Relaxed surfaces of Hf2Ti3N4 (P-3m1)

Miller indices refer to the conventional cell with roughly a = 3.1 Å, c = 12.5 Å. A slab's termination, or an adsorbate's site, needn't be the most stable one. Unless it was free, the lattice is the bulk crystal's, which may come from another functional.

A (10-13) slab (8 Hf, 16 N and 12 Ti atoms), relaxed in RPBE:
36
Lattice="3.1293 0 0 1.5647 14.9554 0 0 0 22.3655" pbc="T T F"
N 1.565 1.805 7.549
Hf 3.129 0.191 7.724
Ti 3.129 3.155 7.696
N 3.129 13.528 7.655
N 3.129 10.537 7.795
N 3.129 7.325 7.861
Hf 1.565 8.963 7.964
Ti 1.565 12.038 7.955
Ti 1.565 5.9 8.125
Ti 1.565 1.804 9.816
N 3.129 0.336 9.876
N 1.565 12.076 9.949
Hf 3.129 13.703 9.973
N 1.565 9.041 10.069
Ti 3.129 10.553 10.122
N 1.565 5.788 10.159
Hf 3.129 7.413 10.194
Ti 3.129 4.292 10.308
Ti 3.129 0.35 12.058
Ti 1.565 9.044 12.244
Hf 1.565 12.185 12.171
N 3.129 13.81 12.206
N 3.129 10.556 12.297
Hf 1.565 5.894 12.392
N 3.129 7.522 12.416
Ti 1.565 2.838 12.549
N 3.129 4.307 12.49
Ti 3.129 13.698 14.241
Ti 3.129 7.56 14.41
Hf 3.129 10.635 14.402
N 1.565 12.273 14.504
Hf 3.129 4.452 14.642
N 1.565 9.061 14.571
Ti 3.129 1.487 14.669
N 1.565 6.07 14.71
N 1.565 2.838 14.816

A (10-13) slab with O added as an adsorbate (16 Hf, 32 N, 1 O and 24 Ti atoms), relaxed in RPBE with the first 36 atoms held:
73
Lattice="6.2587 0 0 1.5647 14.9554 0 0 0 22.3655" pbc="T T F"
N 1.565 1.805 6.299
N 4.694 1.805 6.299
Ti 3.129 3.155 6.446
Ti 6.259 3.155 6.446
N 3.129 13.528 6.405
N 6.259 13.528 6.405
Hf 3.129 0.191 6.474
Hf 6.259 0.191 6.474
N 3.129 10.537 6.545
N 6.259 10.537 6.545
N 3.129 7.325 6.611
N 6.259 7.325 6.611
Hf 1.565 8.963 6.714
Hf 4.694 8.963 6.714
Ti 1.565 12.038 6.705
Ti 4.694 12.038 6.705
Ti 1.565 5.9 6.875
Ti 4.694 5.9 6.875
N 3.129 0.336 8.626
N 6.259 0.336 8.626
Ti 1.565 1.804 8.566
Ti 4.694 1.804 8.566
N 1.565 12.076 8.699
N 4.694 12.076 8.699
Hf 3.129 13.703 8.723
Hf 6.259 13.703 8.723
N 1.565 9.041 8.819
N 4.694 9.041 8.819
N 1.565 5.788 8.909
N 4.694 5.788 8.909
Hf 3.129 7.413 8.944
Hf 6.259 7.413 8.944
Ti 3.129 10.553 8.872
Ti 6.259 10.553 8.872
Ti 3.129 4.292 9.058
Ti 6.259 4.292 9.058
Ti 3.121 0.353 10.813
Ti 6.261 0.353 10.813
Hf 1.564 12.196 10.916
Hf 4.695 12.196 10.916
N 6.258 13.826 10.948
Ti 1.558 9.056 10.991
Ti 4.701 9.056 10.991
N 6.258 10.563 11.046
N 3.129 13.798 10.967
Hf 1.564 5.894 11.14
Hf 4.695 5.899 11.138
N 3.13 10.572 11.056
N 3.134 4.307 11.246
N 6.256 4.304 11.247
N 3.128 7.533 11.163
N 6.261 7.525 11.161
Ti 1.568 2.829 11.306
Ti 4.697 2.829 11.322
Ti 6.259 13.678 12.944
Hf 6.259 10.629 13.146
Ti 3.13 13.808 13.069
Ti 3.13 7.583 13.153
Ti 6.26 7.574 13.152
Hf 3.13 10.653 13.156
N 1.569 12.28 13.233
N 4.692 12.281 13.233
N 1.567 9.075 13.324
N 4.692 9.077 13.322
Hf 3.142 4.462 13.39
Hf 6.249 4.46 13.39
Ti 3.066 1.46 13.5
Ti 6.327 1.46 13.498
N 1.567 2.924 13.504
N 1.567 6.078 13.451
N 4.695 6.084 13.462
N 4.695 2.854 13.603
O 1.567 0.311 14.288

A (10-13) slab with H added as an adsorbate (1 H, 16 Hf, 32 N and 24 Ti atoms), relaxed in RPBE with the first 36 atoms held:
73
Lattice="6.2587 0 0 1.5647 14.9554 0 0 0 22.3655" pbc="T T F"
N 1.565 1.805 6.299
N 4.694 1.805 6.299
Ti 3.129 3.155 6.446
Ti 6.259 3.155 6.446
N 3.129 13.528 6.405
N 6.259 13.528 6.405
Hf 3.129 0.191 6.474
Hf 6.259 0.191 6.474
N 3.129 10.537 6.545
N 6.259 10.537 6.545
N 3.129 7.325 6.611
N 6.259 7.325 6.611
Hf 1.565 8.963 6.714
Hf 4.694 8.963 6.714
Ti 1.565 12.038 6.705
Ti 4.694 12.038 6.705
Ti 1.565 5.9 6.875
Ti 4.694 5.9 6.875
N 3.129 0.336 8.626
N 6.259 0.336 8.626
Ti 1.565 1.804 8.566
Ti 4.694 1.804 8.566
N 1.565 12.076 8.699
N 4.694 12.076 8.699
Hf 3.129 13.703 8.723
Hf 6.259 13.703 8.723
N 1.565 9.041 8.819
N 4.694 9.041 8.819
N 1.565 5.788 8.909
N 4.694 5.788 8.909
Hf 3.129 7.413 8.944
Hf 6.259 7.413 8.944
Ti 3.129 10.553 8.872
Ti 6.259 10.553 8.872
Ti 3.129 4.292 9.058
Ti 6.259 4.292 9.058
Ti 3.127 0.353 10.802
Ti 6.254 0.353 10.802
Hf 1.562 12.189 10.919
Hf 4.696 12.19 10.918
Ti 1.565 9.049 10.994
Ti 4.694 9.048 10.993
N 6.258 10.56 11.044
N 3.129 13.804 10.968
N 6.258 13.812 10.955
Hf 1.565 5.899 11.142
Hf 4.694 5.897 11.142
N 3.13 10.566 11.051
N 3.13 4.307 11.24
N 6.259 4.306 11.241
N 3.13 7.526 11.165
N 6.259 7.525 11.164
Ti 1.568 2.836 11.298
Ti 4.697 2.833 11.305
Ti 6.259 13.698 12.983
Ti 3.128 13.756 13.006
Hf 6.259 10.636 13.146
Ti 3.131 7.571 13.159
Ti 6.259 7.566 13.158
Hf 3.129 10.646 13.154
N 1.567 12.287 13.237
N 4.692 12.287 13.237
N 1.565 9.068 13.322
N 4.693 9.07 13.321
Ti 3.115 1.479 13.445
Ti 6.28 1.479 13.446
Hf 3.134 4.451 13.389
Hf 6.257 4.45 13.389
N 1.567 6.071 13.457
N 4.696 6.074 13.46
N 4.696 2.832 13.558
N 1.567 2.87 13.554
H 1.567 0.343 14.144

A (10-13) slab with OH added as an adsorbate (1 H, 16 Hf, 32 N, 1 O and 24 Ti atoms), relaxed in RPBE with the first 36 atoms held:
74
Lattice="6.2587 0 0 1.5647 14.9554 0 0 0 22.3655" pbc="T T F"
N 1.565 1.805 6.299
N 4.694 1.805 6.299
Ti 3.129 3.155 6.446
Ti 6.259 3.155 6.446
N 3.129 13.528 6.405
N 6.259 13.528 6.405
Hf 3.129 0.191 6.474
Hf 6.259 0.191 6.474
N 3.129 10.537 6.545
N 6.259 10.537 6.545
N 3.129 7.325 6.611
N 6.259 7.325 6.611
Hf 1.565 8.963 6.714
Hf 4.694 8.963 6.714
Ti 1.565 12.038 6.705
Ti 4.694 12.038 6.705
Ti 1.565 5.9 6.875
Ti 4.694 5.9 6.875
N 3.129 0.336 8.626
N 6.259 0.336 8.626
Ti 1.565 1.804 8.566
Ti 4.694 1.804 8.566
N 1.565 12.076 8.699
N 4.694 12.076 8.699
Hf 3.129 13.703 8.723
Hf 6.259 13.703 8.723
N 1.565 9.041 8.819
N 4.694 9.041 8.819
N 1.565 5.788 8.909
N 4.694 5.788 8.909
Hf 3.129 7.413 8.944
Hf 6.259 7.413 8.944
Ti 3.129 10.553 8.872
Ti 6.259 10.553 8.872
Ti 3.129 4.292 9.058
Ti 6.259 4.292 9.058
Ti 3.127 0.355 10.815
Ti 6.254 0.355 10.815
Hf 1.562 12.186 10.911
Hf 4.697 12.186 10.911
Ti 1.564 9.05 10.995
Ti 4.695 9.048 10.995
N 6.258 10.559 11.042
N 3.129 13.798 10.965
N 6.258 13.816 10.951
Hf 1.565 5.9 11.138
Hf 4.694 5.902 11.139
N 3.13 10.567 11.05
N 3.13 4.306 11.243
N 6.259 4.306 11.244
N 3.129 7.528 11.163
N 6.26 7.525 11.162
Ti 1.568 2.823 11.316
Ti 4.697 2.834 11.307
Ti 6.259 13.693 12.962
Ti 3.129 13.756 13.001
Hf 6.259 10.635 13.143
Ti 3.132 7.581 13.156
Ti 6.257 7.573 13.155
Hf 3.13 10.651 13.152
N 1.569 12.29 13.237
N 4.692 12.291 13.238
N 1.566 9.073 13.324
N 4.692 9.075 13.324
Hf 3.134 4.463 13.386
Hf 6.257 4.462 13.386
Ti 3.137 1.479 13.487
Ti 6.257 1.479 13.486
N 1.567 2.904 13.536
N 1.566 6.079 13.451
N 4.696 6.083 13.464
N 4.696 2.847 13.569
O 1.568 0.286 14.481
H 1.567 0.033 15.416

A (10-13) slab (8 Hf, 16 N and 12 Ti atoms), relaxed in r2SCAN:
36
Lattice="3.0961 0 0 1.5481 14.8032 0 0 0 22.2803" pbc="T T F"
N 1.548 1.79 7.558
Hf 3.096 0.199 7.706
Ti 3.097 3.145 7.688
N 3.096 13.396 7.654
N 3.096 10.427 7.793
N 3.096 7.252 7.876
Hf 1.548 8.869 7.95
Ti 1.548 11.918 7.933
Ti 1.548 5.822 8.115
N 3.096 0.331 9.829
Ti 1.549 1.794 9.798
N 1.548 11.957 9.91
Hf 3.096 13.563 9.937
N 1.548 8.951 10.03
N 1.548 5.739 10.136
Ti 3.096 10.456 10.085
Hf 3.096 7.342 10.173
Ti 3.096 4.25 10.274
Ti 3.096 0.354 12.006
Hf 1.548 12.065 12.108
N 3.096 13.668 12.144
Ti 1.548 8.951 12.195
Hf 1.548 5.844 12.343
N 3.096 10.456 12.251
N 3.096 7.45 12.37
Ti 1.547 2.81 12.483
N 3.096 4.273 12.451
Ti 3.096 13.586 14.165
Ti 3.096 7.489 14.347
Hf 3.096 10.539 14.331
N 1.548 12.155 14.405
N 1.548 8.98 14.488
Ti 3.095 1.459 14.592
Hf 3.096 4.405 14.575
N 1.548 6.011 14.627
N 1.548 2.814 14.722

A (10-13) slab with O added as an adsorbate (16 Hf, 32 N, 1 O and 24 Ti atoms), relaxed in r2SCAN with the first 36 atoms held:
73
Lattice="6.1922 0 0 1.5481 14.8032 0 0 0 22.2803" pbc="T T F"
N 1.548 1.79 6.308
N 4.644 1.79 6.308
Ti 3.097 3.145 6.438
Ti 6.193 3.145 6.438
N 3.096 13.396 6.404
N 6.192 13.396 6.404
Hf 3.096 0.199 6.456
Hf 6.193 0.199 6.456
N 3.096 10.427 6.543
N 6.192 10.427 6.543
N 3.096 7.252 6.626
N 6.192 7.252 6.626
Hf 1.548 8.869 6.7
Hf 4.644 8.869 6.7
Ti 1.548 11.918 6.683
Ti 4.644 11.918 6.683
Ti 1.548 5.822 6.865
Ti 4.644 5.822 6.865
Ti 1.549 1.794 8.548
Ti 4.645 1.794 8.548
N 3.096 0.331 8.579
N 6.192 0.331 8.579
N 1.548 11.957 8.66
N 4.644 11.957 8.66
Hf 3.096 13.563 8.687
Hf 6.192 13.563 8.687
N 1.548 8.951 8.78
N 4.644 8.951 8.78
Ti 3.096 10.456 8.835
Ti 6.192 10.456 8.835
N 1.548 5.739 8.886
N 4.644 5.739 8.886
Hf 3.096 7.342 8.923
Hf 6.192 7.342 8.923
Ti 3.096 4.25 9.024
Ti 6.192 4.25 9.024
Ti 3.099 0.359 10.765
Ti 6.189 0.359 10.764
Hf 1.549 12.072 10.853
Hf 4.643 12.073 10.853
N 3.097 13.683 10.888
N 6.193 13.655 10.904
Ti 1.551 8.958 10.951
Ti 4.641 8.958 10.951
N 3.097 10.463 11.002
N 6.193 10.474 11.01
Hf 1.548 5.849 11.091
Hf 4.644 5.845 11.093
N 3.098 7.454 11.114
N 6.191 7.459 11.115
Ti 4.645 2.798 11.245
N 3.093 4.271 11.211
N 6.195 4.272 11.21
Ti 1.547 2.799 11.256
Ti 3.097 13.569 12.873
Ti 6.193 13.687 12.981
Ti 3.097 7.504 13.089
Ti 6.192 7.511 13.09
Hf 3.097 10.532 13.079
Hf 6.193 10.553 13.088
N 1.545 12.162 13.138
N 4.648 12.161 13.137
N 1.547 8.992 13.241
N 4.646 8.991 13.242
Hf 3.087 4.413 13.326
Hf 6.201 4.415 13.326
Ti 3.151 1.43 13.417
Ti 6.14 1.431 13.418
N 4.645 2.897 13.413
N 1.549 6.022 13.379
N 4.646 6.017 13.371
N 1.549 2.835 13.509
O 4.647 0.32 14.193

A (10-13) slab with H added as an adsorbate (1 H, 16 Hf, 32 N and 24 Ti atoms), relaxed in r2SCAN with the first 36 atoms held:
73
Lattice="6.1922 0 0 1.5481 14.8032 0 0 0 22.2803" pbc="T T F"
N 1.548 1.79 6.308
N 4.644 1.79 6.308
Ti 3.097 3.145 6.438
Ti 6.193 3.145 6.438
N 3.096 13.396 6.404
N 6.192 13.396 6.404
Hf 3.096 0.199 6.456
Hf 6.193 0.199 6.456
N 3.096 10.427 6.543
N 6.192 10.427 6.543
N 3.096 7.252 6.626
N 6.192 7.252 6.626
Hf 1.548 8.869 6.7
Hf 4.644 8.869 6.7
Ti 1.548 11.918 6.683
Ti 4.644 11.918 6.683
Ti 1.548 5.822 6.865
Ti 4.644 5.822 6.865
Ti 1.549 1.794 8.548
Ti 4.645 1.794 8.548
N 3.096 0.331 8.579
N 6.192 0.331 8.579
N 1.548 11.957 8.66
N 4.644 11.957 8.66
Hf 3.096 13.563 8.687
Hf 6.192 13.563 8.687
N 1.548 8.951 8.78
N 4.644 8.951 8.78
Ti 3.096 10.456 8.835
Ti 6.192 10.456 8.835
N 1.548 5.739 8.886
N 4.644 5.739 8.886
Hf 3.096 7.342 8.923
Hf 6.192 7.342 8.923
Ti 3.096 4.25 9.024
Ti 6.192 4.25 9.024
Ti 3.098 0.36 10.752
Ti 6.19 0.359 10.752
Hf 1.546 12.068 10.857
Hf 4.647 12.068 10.857
N 3.096 13.662 10.907
N 6.192 13.67 10.896
Ti 1.548 8.951 10.953
Ti 4.643 8.951 10.952
N 3.096 10.468 11.005
N 6.192 10.461 10.999
Hf 1.548 5.85 11.094
Hf 4.644 5.847 11.094
N 3.097 7.454 11.119
N 6.192 7.453 11.118
Ti 1.549 2.807 11.234
Ti 4.645 2.804 11.24
N 3.096 4.272 11.203
N 6.192 4.272 11.204
Ti 3.095 13.639 12.926
Ti 6.192 13.589 12.91
Ti 3.097 7.499 13.097
Ti 6.192 7.495 13.096
Hf 3.096 10.547 13.085
Hf 6.192 10.54 13.077
N 1.548 12.165 13.14
N 4.642 12.166 13.14
N 1.548 8.985 13.24
N 4.642 8.986 13.239
Hf 3.1 4.405 13.324
Hf 6.19 4.405 13.324
Ti 3.087 1.454 13.368
Ti 6.206 1.455 13.367
N 1.549 6.01 13.375
N 4.646 6.013 13.38
N 1.55 2.843 13.463
N 4.646 2.811 13.465
H 1.55 0.346 14.063

A (10-13) slab with OH added as an adsorbate (1 H, 16 Hf, 32 N, 1 O and 24 Ti atoms), relaxed in r2SCAN with the first 36 atoms held:
74
Lattice="6.1922 0 0 1.5481 14.8032 0 0 0 22.2803" pbc="T T F"
N 1.548 1.79 6.308
N 4.644 1.79 6.308
Ti 3.097 3.145 6.438
Ti 6.193 3.145 6.438
N 3.096 13.396 6.404
N 6.192 13.396 6.404
Hf 3.096 0.199 6.456
Hf 6.193 0.199 6.456
N 3.096 10.427 6.543
N 6.192 10.427 6.543
N 3.096 7.252 6.626
N 6.192 7.252 6.626
Hf 1.548 8.869 6.7
Hf 4.644 8.869 6.7
Ti 1.548 11.918 6.683
Ti 4.644 11.918 6.683
Ti 1.548 5.822 6.865
Ti 4.644 5.822 6.865
Ti 1.549 1.794 8.548
Ti 4.645 1.794 8.548
N 3.096 0.331 8.579
N 6.192 0.331 8.579
N 1.548 11.957 8.66
N 4.644 11.957 8.66
Hf 3.096 13.563 8.687
Hf 6.192 13.563 8.687
N 1.548 8.951 8.78
N 4.644 8.951 8.78
Ti 3.096 10.456 8.835
Ti 6.192 10.456 8.835
N 1.548 5.739 8.886
N 4.644 5.739 8.886
Hf 3.096 7.342 8.923
Hf 6.192 7.342 8.923
Ti 3.096 4.25 9.024
Ti 6.192 4.25 9.024
Ti 3.093 0.36 10.763
Ti 6.195 0.36 10.764
Hf 1.551 12.063 10.849
Hf 4.641 12.063 10.848
N 3.096 13.671 10.892
N 6.193 13.656 10.904
Ti 1.547 8.95 10.955
Ti 4.645 8.95 10.958
N 3.096 10.46 10.999
N 6.193 10.468 11.006
Hf 1.548 5.852 11.092
Hf 4.644 5.85 11.091
N 3.097 7.453 11.115
N 6.192 7.455 11.116
Ti 1.549 2.803 11.244
N 3.097 4.271 11.208
N 6.192 4.271 11.207
Ti 4.645 2.793 11.252
Ti 3.097 13.582 12.891
Ti 6.193 13.643 12.915
Ti 3.095 7.502 13.093
Ti 6.194 7.508 13.094
Hf 3.097 10.538 13.077
Hf 6.193 10.553 13.084
N 1.545 12.172 13.141
N 4.648 12.172 13.141
N 1.547 8.991 13.243
N 4.645 8.989 13.243
Hf 3.094 4.414 13.321
Hf 6.195 4.415 13.321
Ti 3.091 1.447 13.404
Ti 6.202 1.448 13.405
N 4.645 2.875 13.444
N 1.549 6.02 13.382
N 4.646 6.017 13.371
N 1.549 2.824 13.476
O 4.646 0.298 14.378
H 4.644 0.044 15.303

A (10-13) slab with S added as an adsorbate (16 Hf, 32 N, 1 S and 24 Ti atoms), relaxed in r2SCAN with the first 36 atoms held:
73
Lattice="6.1922 0 0 1.5481 14.8032 0 0 0 22.2803" pbc="T T F"
N 1.548 1.79 6.308
N 4.644 1.79 6.308
Ti 3.097 3.145 6.438
Ti 6.193 3.145 6.438
N 3.096 13.396 6.404
N 6.192 13.396 6.404
Hf 3.096 0.199 6.456
Hf 6.193 0.199 6.456
N 3.096 10.427 6.543
N 6.192 10.427 6.543
N 3.096 7.252 6.626
N 6.192 7.252 6.626
Hf 1.548 8.869 6.7
Hf 4.644 8.869 6.7
Ti 1.548 11.918 6.683
Ti 4.644 11.918 6.683
Ti 1.548 5.822 6.865
Ti 4.644 5.822 6.865
Ti 1.549 1.794 8.548
Ti 4.645 1.794 8.548
N 3.096 0.331 8.579
N 6.192 0.331 8.579
N 1.548 11.957 8.66
N 4.644 11.957 8.66
Hf 3.096 13.563 8.687
Hf 6.192 13.563 8.687
N 1.548 8.951 8.78
N 4.644 8.951 8.78
Ti 3.096 10.456 8.835
Ti 6.192 10.456 8.835
N 1.548 5.739 8.886
N 4.644 5.739 8.886
Hf 3.096 7.342 8.923
Hf 6.192 7.342 8.923
Ti 3.096 4.25 9.024
Ti 6.192 4.25 9.024
Ti 3.091 0.355 10.774
Ti 6.198 0.355 10.774
Ti 1.547 8.949 10.946
Ti 4.644 8.949 10.943
Hf 1.546 12.068 10.853
Hf 4.645 12.068 10.853
N 3.096 13.657 10.908
N 6.192 13.677 10.899
N 3.096 10.466 11.003
N 6.192 10.459 10.999
Hf 1.548 5.848 11.089
Hf 4.643 5.851 11.089
N 3.096 7.456 11.117
N 6.193 7.453 11.116
Ti 1.549 2.795 11.247
Ti 4.644 2.802 11.248
N 3.098 4.272 11.205
N 6.19 4.273 11.207
Ti 6.192 13.582 12.889
Ti 3.096 13.586 12.974
Ti 3.096 7.5 13.092
Ti 6.192 7.499 13.091
Hf 3.096 10.533 13.081
Hf 6.192 10.533 13.075
N 1.55 12.14 13.128
N 4.641 12.14 13.128
N 1.547 8.982 13.238
N 4.643 8.983 13.235
Hf 3.1 4.426 13.32
Hf 6.189 4.425 13.321
Ti 3.085 1.475 13.441
Ti 6.206 1.475 13.442
N 1.549 2.887 13.402
N 1.549 6.02 13.372
N 4.645 6.026 13.375
N 4.645 2.842 13.502
S 1.552 0.173 14.861

A (10-14) slab (12 Hf, 24 N and 18 Ti atoms), relaxed in r2SCAN:
54
Lattice="3.0961 0 0 0 16.4153 0 0 0 26.3192" pbc="T T F"
N 0 6.5 7.559
Ti 1.548 5.11 7.672
Hf 1.548 8.127 7.87
N 0 9.699 7.881
Ti 1.548 11.117 8.244
N 0 12.654 8.177
Hf 1.548 14.235 8.438
N 0 15.833 8.5
Ti 1.548 0.761 8.764
Ti 0 3.23 9.591
N 1.548 4.719 9.623
Hf 0 6.317 9.847
N 1.548 7.919 9.976
Ti 0 9.407 10.126
N 1.548 10.924 10.239
Hf 0 12.516 10.451
N 1.548 14.092 10.559
Ti 0 15.546 10.723
Ti 1.548 1.474 11.546
N 0 2.974 11.669
Hf 1.548 4.565 11.812
N 0 6.151 12.067
Ti 1.548 7.673 12.099
N 0 9.159 12.286
Hf 1.548 10.751 12.451
N 0 12.334 12.663
Ti 1.548 13.797 12.72
Ti 0 16.178 13.599
N 1.548 1.226 13.656
Hf 0 2.808 13.868
N 1.548 4.401 14.033
Ti 0 5.887 14.22
N 1.548 7.409 14.252
Hf 0 8.995 14.507
N 1.548 10.586 14.65
Ti 0 12.086 14.773
Ti 1.548 14.428 15.596
N 0 15.883 15.76
Hf 1.548 1.043 15.868
N 0 2.636 16.08
Ti 1.548 4.152 16.193
N 0 5.641 16.343
Hf 1.548 7.242 16.472
N 0 8.841 16.696
Ti 1.548 10.329 16.728
Ti 0 12.798 17.555
N 1.548 14.142 17.819
Hf 0 15.74 17.882
N 1.548 0.906 18.142
Ti 0 2.443 18.076
N 1.548 3.861 18.438
Hf 0 5.433 18.449
Ti 0 8.45 18.648
N 1.548 7.06 18.76

A (10-15) slab (12 Hf, 24 N and 18 Ti atoms), relaxed in r2SCAN:
54
Lattice="3.0961 0 0 1.5481 18.2802 0 0 0 26.6423" pbc="T T F"
Ti 1.548 4.527 7.673
N 3.096 5.9 7.725
Hf 1.548 7.459 8.231
N 3.096 9.014 8.416
Ti 1.548 10.367 8.929
N 3.096 11.905 9.039
Ti 3.096 2.398 9.361
Hf 1.548 13.445 9.466
N 1.548 3.824 9.554
N 3.096 15.018 9.7
Hf 3.096 5.403 9.971
Ti 1.548 16.318 10.119
N 1.548 6.995 10.298
Ti 3.096 8.467 10.609
N 1.548 9.948 10.899
Ti 1.548 0.404 11.184
Hf 3.096 11.503 11.278
N 3.096 1.863 11.375
N 1.548 13.053 11.56
Hf 1.548 3.432 11.729
Ti 3.096 14.483 11.88
N 3.096 4.987 12.164
Ti 1.548 6.492 12.367
N 3.096 7.953 12.717
Ti 1.548 16.735 12.959
Hf 1.548 9.518 13.076
N 3.096 18.195 13.198
N 3.096 11.081 13.444
Hf 3.096 1.479 13.566
Ti 1.548 12.542 13.683
N 1.548 3.043 13.925
Ti 3.096 4.504 14.276
N 1.548 6.009 14.478
Ti 3.096 14.794 14.762
Hf 3.096 7.564 14.913
N 1.548 16.223 15.082
N 1.548 9.133 15.267
Hf 3.096 17.774 15.364
Ti 3.096 10.592 15.458
N 3.096 1.049 15.743
Ti 1.548 2.529 16.033
N 3.096 4.002 16.344
Ti 1.548 12.959 16.523
Hf 1.548 5.593 16.672
N 3.096 14.258 16.942
N 3.096 7.172 17.088
Hf 1.548 15.831 17.176
Ti 1.548 8.598 17.281
N 3.096 17.371 17.604
Ti 3.096 0.63 17.713
N 1.548 1.983 18.226
Hf 3.096 3.538 18.411
N 1.548 5.097 18.917
Ti 3.096 6.469 18.969

A (10-17) slab (14 Hf, 28 N and 21 Ti atoms), relaxed in r2SCAN:
63
Lattice="3.0961 0 0 1.5481 22.5103 0 0 0 28.335" pbc="T T F"
Ti 1.548 3.524 7.729
N 3.096 4.857 7.996
Hf 1.548 6.308 8.754
Ti 3.096 1.189 9.042
N 3.096 7.804 9.185
N 1.548 2.521 9.478
Ti 1.548 9.045 9.909
Hf 3.096 4.004 10.146
N 3.096 10.539 10.261
Ti 3.096 21.403 10.482
N 1.548 5.51 10.726
N 3.096 0.245 10.885
Hf 1.548 11.985 10.916
Ti 3.096 6.888 11.264
N 3.096 13.5 11.398
Hf 1.548 1.731 11.554
N 1.548 8.315 11.776
Ti 1.548 19.108 11.927
Ti 1.548 14.732 11.998
N 3.096 3.218 12.218
Hf 3.096 9.779 12.418
N 3.096 20.479 12.363
Ti 1.548 4.678 12.692
N 1.548 11.28 12.903
Hf 1.548 21.98 12.976
N 3.096 6.061 13.264
Ti 3.096 12.653 13.467
Ti 3.096 16.821 13.481
N 1.548 0.964 13.658
N 1.548 18.253 13.804
Hf 1.548 7.547 13.875
Ti 3.096 2.389 14.167
N 3.096 9.035 14.531
Hf 3.096 19.741 14.46
N 1.548 3.814 14.677
Ti 1.548 10.467 14.854
Ti 1.548 14.635 14.868
N 1.548 21.228 15.071
Hf 3.096 5.308 15.359
N 3.096 16.008 15.432
Ti 1.548 0.1 15.643
Hf 1.548 17.509 15.917
N 1.548 6.809 15.972
N 3.096 1.56 16.117
Ti 3.096 12.556 16.337
Ti 3.096 8.18 16.408
N 3.096 18.973 16.559
Hf 1.548 3.047 16.781
N 1.548 13.788 16.937
Ti 1.548 20.401 17.071
Hf 3.096 15.303 17.419
N 3.096 4.533 17.45
N 3.096 21.778 17.609
Ti 1.548 5.885 17.853
N 1.548 16.75 18.074
Hf 3.096 0.774 18.189
Ti 3.096 18.243 18.426
N 1.548 2.257 18.857
N 1.548 19.484 19.15
Ti 3.096 3.589 19.293
Hf 3.096 20.981 19.581
N 1.548 22.432 20.339
Ti 1.548 1.254 20.606
